Relaxed surfaces of AgLiInScO4 (P21/m)

Miller indices refer to the conventional cell with roughly a = 5.6 Å, b = 3.2 Å, c = 10.8 Å, beta = 90.1°. A slab's termination, or an adsorbate's site, needn't be the most stable one. Unless it was free, the lattice is the bulk crystal's, which may come from another functional.

A (001) slab (2 Ag, 2 In, 2 Li, 8 O and 2 Sc atoms), relaxed in r2SCAN:
16
Lattice="3.1828 0 0 0 5.5239 0 0 0 26.0864" pbc="T T F"
Li 2.387 4.262 7.866
O 0.796 3.368 8.653
O 2.387 0.296 8.864
In 2.387 2.258 9.748
Sc 0.796 5.064 10.033
O 0.796 1.403 10.938
O 2.387 4.082 10.988
Ag 0.796 1.46 13.021
Ag 2.387 4.063 13.065
O 0.796 1.442 15.098
O 2.387 4.121 15.148
Sc 2.387 0.46 16.054
In 0.796 3.266 16.338
O 0.796 5.228 17.222
O 2.387 2.156 17.434
Li 0.796 1.262 18.221
